Relaxed structures: In0.4375Ga0.5625As/In0.4375Al0.5Ga0.0625As0.6875P0.3125 on In0.375Al0.625As(001)

Each layer is strained to the substrate's lattice, and an alloy is one quasirandom cell.

Bulk In0.4375Al0.5Ga0.0625As0.6875P0.3125, strained in its (001) plane (8 Al, 11 As, 1 Ga, 7 In and 5 P atoms), relaxed in r2SCAN+rVV10:
32
Lattice="8.235 0 0 0 8.235 0 0 0 11.4594" pbc="T T T"
In 0.015 0.058 0.743
Al 0.05 4.057 0.684
In 4.067 4.097 0.729
In 4.112 0.028 0.793
As 6.297 4.003 2.124
P 6.198 0.114 2.245
As 1.931 4.101 2.261
As 2.045 0.008 2.376
Al 6.258 2.042 3.634
Al 2.016 6.149 3.642
In 6.225 6.187 3.598
Al 1.988 2.079 3.683
As 4.119 2.147 4.932
As 4.023 6.091 5.025
P 0.01 2.038 5.051
As 0.104 6.195 5.147
Al 0.038 4.056 6.378
Al 4.07 4.09 6.416
In 4.061 0.031 6.497
Al 0.04 0.06 6.464
As 6.184 4.103 7.652
P 6.293 0.022 7.757
P 1.924 0.025 7.949
As 2.038 4.086 7.853
Ga 2.008 6.198 9.231
In 6.219 6.187 9.21
Al 1.983 2.031 9.272
In 6.257 2.057 9.26
As 4.02 2.035 10.612
As 4.028 6.204 10.641
P 0.112 2.148 10.73
As 0.086 6.091 10.76

A superlattice of the two layers (12 Al, 41 As, 15 Ga, 21 In and 7 P atoms), relaxed in r2SCAN:
96
Lattice="8.235 0 0 0 8.235 0 0 0 34.7688" pbc="T T T"
Ga 4.119 0.003 0.797
In 8.218 0.05 0.789
Ga 4.13 4.108 0.772
In 8.205 4.059 0.783
As 2.158 4.168 2.209
As 6.077 0.012 2.302
As 6.06 4.1 2.28
As 2.145 8.177 2.251
Ga 2.104 6.153 3.64
Ga 6.13 6.16 3.65
Ga 6.11 2.071 3.694
In 2.112 2.075 3.753
As 8.232 6.093 4.97
As 8.11 2.15 5.109
As 4.12 6.173 5.09
As 4.238 2.055 5.254
Ga 4.151 4.161 6.532
Ga 8.187 4.164 6.509
Ga 4.161 8.185 6.538
In 8.197 8.197 6.537
As 2.063 4.123 7.836
As 2.172 0.001 7.93
As 6.156 4.231 7.962
As 6.066 8.131 8.056
In 2.138 2.087 9.483
In 6.115 2.087 9.492
In 2.127 6.154 9.479
Ga 6.118 6.158 9.485
As 8.135 6.173 10.833
As 0.012 2.063 10.962
As 4.231 6.159 11.067
As 4.126 2.071 11.2
Ga 4.163 4.16 12.525
In 8.204 4.164 12.473
Ga 4.168 8.189 12.521
In 8.2 8.189 12.463
As 2.149 4.248 13.91
As 2.139 8.104 13.908
As 6.099 4.127 14.027
As 6.112 8.228 14.042
In 2.078 2.059 15.329
Ga 6.157 2.072 15.401
Ga 2.087 6.174 15.417
Ga 6.159 6.166 15.421
As 4.194 2.051 16.826
As 8.161 2.145 16.818
As 0 6.1 16.794
As 4.127 6.19 16.814
In 8.196 0.008 18.331
Al 8.225 4.118 18.275
In 4.161 0.014 18.42
In 4.114 4.112 18.386
As 6.313 4.028 19.799
As 1.913 4.109 19.822
As 2.033 0.007 19.929
P 6.207 0.098 19.91
Al 2.013 6.154 21.223
Al 6.267 2.042 21.263
Al 1.975 2.078 21.253
In 6.224 6.194 21.273
As 4.103 2.149 22.525
As 3.997 6.093 22.643
P 0.023 2.037 22.657
As 0.128 6.198 22.764
Al 0.047 4.055 23.981
Al 4.059 4.086 24.022
In 4.052 0.039 24.104
Al 0.046 0.062 24.072
As 6.187 4.102 25.246
P 6.296 0.023 25.357
As 2.032 4.082 25.46
P 1.917 0.026 25.562
Ga 2.001 6.196 26.834
In 6.23 6.184 26.812
Al 1.974 2.032 26.874
In 6.27 2.06 26.864
As 4.018 2.033 28.184
As 4.027 6.203 28.222
P 0.12 2.151 28.353
As 0.091 6.083 28.384
In 4.101 0.031 29.82
In 0.03 0.057 29.824
Al 0.064 4.05 29.786
In 4.06 4.091 29.754
As 6.261 3.988 31.167
P 6.174 0.123 31.269
As 1.98 4.095 31.352
As 2.074 0.007 31.452
In 6.164 6.19 32.596
Al 6.201 2.03 32.677
Al 2.074 6.15 32.73
Al 2.03 2.07 32.779
P 8.208 2.051 33.99
As 4.137 2.058 34.128
As 0.061 6.173 34.063
As 4.068 6.17 34.176
